Relaxed structures: Pm-3m RbGeI3(110) on I-42d CuGaS2(101)

2 cells of RbGeI3(110) on 3 of CuGaS2(101), with [1-11] along [1-3-1]; the film is strained by +0.7% and −3.4% in the plane and +1.9% along its normal. The learned potential PET-MAD placed the film on the substrate, for up to three pairs of terminations. DFT then relaxed up to 6 Å on each side of the interface, with the rest of the substrate held and the rest of the film rigid, and the same atoms of each slab alone.

The interface (30 Cu, 30 Ga, 12 Ge, 36 I, 12 Rb and 60 S atoms), relaxed in r2SCAN+rVV10:
180
Lattice="7.9583 5.8653 0 -7.9583 5.8653 0 0 0 64" pbc="T T F"
S -1.647 1.563 7.778
S -4.299 7.428 7.778
S 1.006 7.428 7.778
Cu -0.073 0.267 8.332
Cu -2.726 6.132 8.332
Cu 2.58 6.132 8.332
Cu -0.305 2.854 8.985
Cu -2.958 8.719 8.985
Cu 2.348 8.719 8.985
S -6.537 4.95 9.284
S -1.231 4.95 9.284
S 4.074 4.95 9.284
Ga -5.22 6.821 9.735
Ga 0.085 6.821 9.735
Ga 5.391 6.821 9.735
S 1.361 2.685 10.441
S -1.292 8.55 10.441
S 4.013 8.55 10.441
Ga -2.66 4.486 11.03
Ga 2.645 4.486 11.03
Ga -0.008 10.351 11.03
S -3.987 6.245 11.615
S 1.318 6.245 11.615
S 6.624 6.245 11.615
Cu 0.001 2.138 12.192
Cu -2.652 8.004 12.192
Cu 2.654 8.004 12.192
S -1.324 3.899 12.791
S 3.982 3.899 12.791
S 1.329 9.764 12.791
Cu -5.306 5.665 13.383
Cu 0 5.665 13.383
Cu 5.306 5.665 13.383
S 1.326 1.565 13.972
S -1.326 7.43 13.972
S 3.979 7.43 13.972
Ga -2.653 3.332 14.566
Ga 2.653 3.332 14.566
Ga 0 9.197 14.566
S -3.982 5.098 15.157
S 1.324 5.098 15.157
S 6.629 5.098 15.157
Ga 0 0.999 15.749
Ga -2.653 6.865 15.749
Ga 2.653 6.865 15.749
S -1.326 2.767 16.343
S -3.979 8.632 16.343
S 1.326 8.632 16.343
Cu -5.306 4.532 16.932
Cu 0 4.532 16.932
Cu 5.306 4.532 16.932
S -6.629 6.298 17.523
S -1.324 6.298 17.523
S 3.982 6.298 17.523
Cu -2.653 2.199 18.115
Cu 2.653 2.199 18.115
Cu 0 8.065 18.115
S -3.979 3.964 18.704
S 1.326 3.964 18.704
S -1.326 9.83 18.704
Ga -2.653 5.732 19.298
Ga 2.653 5.732 19.298
Ga 0 11.597 19.298
S -1.329 1.633 19.889
S -3.982 7.498 19.889
S 1.324 7.498 19.889
Ga 0 3.399 20.481
Ga -2.653 9.264 20.481
Ga 2.653 9.264 20.481
S -6.632 5.166 21.075
S -1.326 5.166 21.075
S 3.979 5.166 21.075
Cu -5.306 6.931 21.664
Cu 0 6.932 21.664
Cu 5.306 6.931 21.664
S 1.329 2.832 22.255
S -1.324 8.698 22.255
S 3.982 8.698 22.255
Cu -2.653 4.599 22.847
Cu 2.653 4.599 22.847
Cu 0 10.464 22.847
S -3.979 6.364 23.436
S 1.326 6.364 23.436
S 6.632 6.364 23.436
Ga 0 2.266 24.03
Ga -2.653 8.131 24.03
Ga 2.653 8.131 24.03
S -1.329 4.032 24.621
S 3.977 4.032 24.621
S 1.324 9.898 24.621
Ga -5.298 5.795 25.217
Ga 0.012 5.796 25.235
Ga 5.313 5.79 25.215
S 1.331 1.694 25.802
S -1.335 7.552 25.812
S 3.98 7.55 25.812
Cu -2.655 3.462 26.423
Cu 2.638 3.476 26.39
Cu -0.015 9.325 26.38
S -3.983 5.236 26.989
S 1.334 5.238 27.016
S 6.628 5.225 26.98
Cu 0.076 1.046 27.605
Cu -2.618 6.965 27.632
Cu 2.726 6.966 27.669
S -1.218 2.875 28.095
S -3.961 8.756 28.117
S 1.39 8.772 28.087
Ga 5.325 4.649 28.789
Ga -5.33 4.737 28.799
Ga 0.022 4.718 28.849
Ga -3.007 2.459 29.335
S -1.357 6.408 29.442
S -6.68 6.409 29.463
S 3.964 6.353 29.501
Ga -0.16 8.289 29.651
Ga 2.545 2.386 29.791
S -3.92 4.106 30.451
S -1.283 9.998 30.49
S 1.27 4.039 30.581
I -4.028 7.691 31.998
I 1.333 7.805 31.956
I -1.473 4.735 33.299
Ge -1.288 2.099 33.408
Ge -1.073 7.93 33.427
Rb 2.703 4.778 33.602
Rb -5.268 4.837 33.739
I -1.073 10.537 34.13
I 4.573 7.689 35.233
I 0.662 2.057 35.359
I 0.551 7.265 35.737
I -3.268 7.482 35.813
I -5.298 4.619 37.738
Rb -1.319 4.619 37.738
I 2.66 4.619 37.738
Ge -5.298 7.551 37.738
Ge 2.66 7.551 37.738
Rb -1.319 10.484 37.738
I 0.671 1.686 39.838
I -3.308 7.551 39.838
I 0.671 7.551 39.838
I 4.65 7.551 39.838
Ge -1.319 1.686 41.938
Rb -5.298 4.619 41.938
I -1.319 4.619 41.938
Rb 2.66 4.619 41.938
Ge -1.319 7.551 41.938
I -1.319 10.484 41.938
I 0.671 1.686 44.037
I -3.308 7.551 44.037
I 0.671 7.551 44.037
I 4.65 7.551 44.037
I -5.298 4.619 46.137
Rb -1.319 4.619 46.137
I 2.66 4.619 46.137
Ge -5.298 7.551 46.137
Ge 2.66 7.551 46.137
Rb -1.319 10.484 46.137
I 0.671 1.686 48.236
I -3.308 7.551 48.236
I 0.671 7.551 48.236
I 4.65 7.551 48.236
Ge -1.319 1.686 50.336
Rb -5.298 4.619 50.336
I -1.319 4.619 50.336
Rb 2.66 4.619 50.336
Ge -1.319 7.551 50.336
I -1.319 10.484 50.336
I 1.014 1.682 52.208
I 1.014 7.548 52.208
I -3.098 7.551 52.591
I 4.86 7.551 52.591
Rb -1.295 4.65 54.081
Rb -1.295 10.515 54.081
Ge 2.14 1.804 54.746
I -5.357 4.564 54.703
I 2.602 4.564 54.703
Ge 2.14 7.67 54.746
I -0.176 1.758 56.16
I -0.176 7.623 56.16

The strained slab of Pm-3m RbGeI3(110) alone (12 Ge, 36 I and 12 Rb atoms), relaxed in r2SCAN+rVV10:
60
Lattice="7.9583 5.8653 0 -7.9583 5.8653 0 0 0 38.4" pbc="T T F"
I -4.158 7.424 7.083
I 3.801 7.423 7.081
Ge -1.84 1.519 8.468
I -1.325 4.691 8.523
Ge -1.84 7.385 8.468
I -1.32 10.557 8.517
Rb -5.247 4.554 9.165
Rb 2.713 4.554 9.166
I 0.904 1.671 10.67
I 0.904 7.537 10.67
I -2.947 7.537 11.004
I 5.011 7.532 11.003
I -5.265 4.592 12.897
Rb -1.286 4.592 12.897
I 2.693 4.592 12.897
Ge -5.265 7.525 12.897
Ge 2.693 7.525 12.897
Rb -1.286 10.457 12.897
I 0.703 1.659 14.996
I -3.276 7.525 14.996
I 0.703 7.525 14.996
I 4.683 7.525 14.996
Ge -1.286 1.659 17.096
Rb -5.265 4.592 17.096
I -1.286 4.592 17.096
Rb 2.693 4.592 17.096
Ge -1.286 7.525 17.096
I -1.286 10.457 17.096
I 0.703 1.659 19.196
I -3.276 7.525 19.196
I 0.703 7.525 19.196
I 4.683 7.525 19.196
I -5.265 4.592 21.296
Rb -1.286 4.592 21.296
I 2.693 4.592 21.296
Ge -5.265 7.525 21.296
Ge 2.693 7.525 21.296
Rb -1.286 10.457 21.296
I 0.703 1.659 23.395
I -3.276 7.525 23.395
I 0.703 7.525 23.395
I 4.683 7.525 23.395
Ge -1.286 1.659 25.495
Rb -5.265 4.592 25.495
I -1.286 4.592 25.495
Rb 2.693 4.592 25.495
Ge -1.286 7.525 25.495
I -1.286 10.457 25.495
I 1.047 1.656 27.366
I 1.047 7.521 27.366
I -3.065 7.524 27.75
I 4.893 7.524 27.75
Rb -1.262 4.623 29.239
Rb -1.262 10.488 29.239
Ge 2.172 1.778 29.905
I -5.324 4.537 29.861
I 2.634 4.537 29.861
Ge 2.172 7.643 29.905
I -0.143 1.731 31.318
I -0.143 7.597 31.318

The interface (30 Cu, 30 Ga, 12 Ge, 36 I, 12 Rb and 60 S atoms), relaxed in r2SCAN+rVV10:
180
Lattice="7.9583 5.8653 0 -7.9583 5.8653 0 0 0 61.44" pbc="T T F"
S -6.631 5.031 6.527
S -1.326 5.031 6.527
S 3.98 5.031 6.527
S 1.266 2.735 7.515
S -1.387 8.601 7.515
S 3.919 8.601 7.515
Ga -5.686 6.636 7.653
Ga -0.381 6.636 7.653
Ga 4.925 6.636 7.653
Ga -2.661 4.394 8.207
Ga 2.645 4.394 8.207
Ga -0.008 10.259 8.207
S -3.904 6.236 8.936
S 1.401 6.236 8.936
S 6.707 6.236 8.936
Cu 0.099 2.175 9.396
Cu -2.554 8.04 9.396
Cu 2.752 8.04 9.396
S -1.339 3.873 10.037
S 3.967 3.873 10.037
S 1.314 9.738 10.037
Cu -5.339 5.646 10.618
Cu -0.033 5.646 10.618
Cu 5.272 5.646 10.618
S 1.327 1.569 11.23
S -1.326 7.435 11.23
S 3.98 7.435 11.23
Ga -2.653 3.332 11.819
Ga 2.653 3.332 11.819
Ga 0 9.197 11.819
S -3.982 5.098 12.411
S 1.324 5.098 12.411
S 6.629 5.098 12.411
Ga 0 0.999 13.002
Ga -2.653 6.865 13.002
Ga 2.653 6.865 13.002
S -1.326 2.767 13.596
S -3.979 8.632 13.596
S 1.326 8.632 13.596
Cu -5.306 4.532 14.185
Cu 0 4.532 14.185
Cu 5.306 4.532 14.185
S -6.629 6.298 14.777
S -1.324 6.298 14.777
S 3.982 6.298 14.777
Cu -2.653 2.199 15.368
Cu 2.653 2.199 15.368
Cu 0 8.065 15.368
S -3.979 3.964 15.958
S 1.326 3.964 15.958
S -1.326 9.83 15.958
Ga -2.653 5.732 16.551
Ga 2.653 5.732 16.551
Ga 0 11.597 16.551
S -1.329 1.633 17.143
S -3.982 7.498 17.143
S 1.324 7.498 17.143
Ga 0 3.399 17.734
Ga -2.653 9.264 17.734
Ga 2.653 9.264 17.734
S -6.632 5.166 18.328
S -1.326 5.166 18.328
S 3.979 5.166 18.328
Cu -5.306 6.931 18.917
Cu 0 6.932 18.917
Cu 5.306 6.931 18.917
S 1.329 2.832 19.509
S -1.324 8.698 19.509
S 3.982 8.698 19.509
Cu -2.653 4.599 20.1
Cu 2.653 4.599 20.1
Cu 0 10.464 20.1
S -3.979 6.364 20.689
S 1.326 6.364 20.689
S 6.632 6.364 20.689
Ga 0 2.266 21.283
Ga -2.653 8.131 21.283
Ga 2.653 8.131 21.283
S -1.329 4.032 21.875
S 3.977 4.032 21.875
S 1.324 9.898 21.875
Ga -5.306 5.798 22.466
Ga 0 5.798 22.466
Ga 5.306 5.799 22.466
S 1.326 1.701 23.06
S -1.326 7.566 23.06
S 3.979 7.566 23.06
Cu -2.653 3.466 23.649
Cu 2.653 3.466 23.649
Cu 0 9.331 23.649
S -3.973 5.227 24.237
S 1.335 5.232 24.228
S 6.642 5.24 24.238
Cu -2.639 6.982 24.836
Cu 2.645 7.006 24.826
Cu 0.015 1.134 24.85
S -1.341 2.881 25.43
S -3.947 8.765 25.392
S 1.306 8.751 25.427
Ga -5.3 4.621 26.002
Ga -0.009 4.65 25.979
Ga 5.314 4.66 26.013
S -6.563 6.441 26.585
S -1.3 6.434 26.594
S 3.992 6.444 26.58
Ga 2.791 2.304 27.236
Ga -2.579 2.265 27.291
Ga 0.043 8.19 27.277
S 1.424 4.131 27.711
S -3.93 4.08 27.788
S -1.281 10.023 27.787
Cu -2.95 6.087 28.021
Cu -0.222 0.294 28.054
Cu 2.462 6.151 28.164
Cu -0.018 2.923 28.696
Cu 2.416 9.183 29.044
S -4.132 7.594 29.122
S -1.578 1.619 29.233
S 1.018 7.528 29.159
Cu -2.618 9.164 29.295
I 3.492 5.272 30.535
I -6.096 5.115 30.948
Ge -3.446 5.554 31.53
I -1.558 8.816 31.757
Ge 5.759 5.601 32.047
Rb 1.319 2.81 32.465
I -2.711 3.072 32.557
Rb 1.822 7.872 32.638
I -4.012 6.524 34.033
I 4.118 5.365 34.333
I -0.152 5.63 34.522
I 7.884 5.834 34.509
Rb -1.972 2.808 36.456
I 2.007 2.808 36.456
Ge -5.951 5.74 36.456
Ge 2.007 5.74 36.456
Rb -1.972 8.673 36.456
I 2.007 8.673 36.456
I -3.962 5.74 38.556
I 0.017 5.74 38.556
I 3.997 5.74 38.556
I 0.017 11.606 38.556
I -1.972 2.808 40.655
Rb 2.007 2.808 40.655
Ge -1.972 5.74 40.655
Ge 5.986 5.74 40.655
I -1.972 8.673 40.655
Rb 2.007 8.673 40.655
I -3.962 5.74 42.755
I 0.017 5.74 42.755
I 3.997 5.74 42.755
I 0.017 11.606 42.755
Rb -1.972 2.808 44.855
I 2.007 2.808 44.855
Ge -5.951 5.74 44.855
Ge 2.007 5.74 44.855
Rb -1.972 8.673 44.855
I 2.007 8.673 44.855
I -3.962 5.74 46.954
I 0.017 5.74 46.954
I 3.997 5.74 46.954
I 0.017 11.606 46.954
I -1.972 2.808 49.054
Rb 2.007 2.808 49.054
Ge -1.972 5.74 49.054
Ge 5.986 5.74 49.054
I -1.972 8.673 49.054
Rb 2.007 8.673 49.054
I -7.597 5.737 50.925
I 0.361 5.737 50.925
I -3.751 5.74 51.309
I 4.207 5.74 51.309
Rb -1.948 2.839 52.799
Rb -1.948 8.704 52.799
I 1.948 2.753 53.421
I 1.948 8.618 53.421
Ge -6.472 5.859 53.464
Ge 1.487 5.859 53.464
I -0.829 5.812 54.878
I 7.129 5.812 54.878
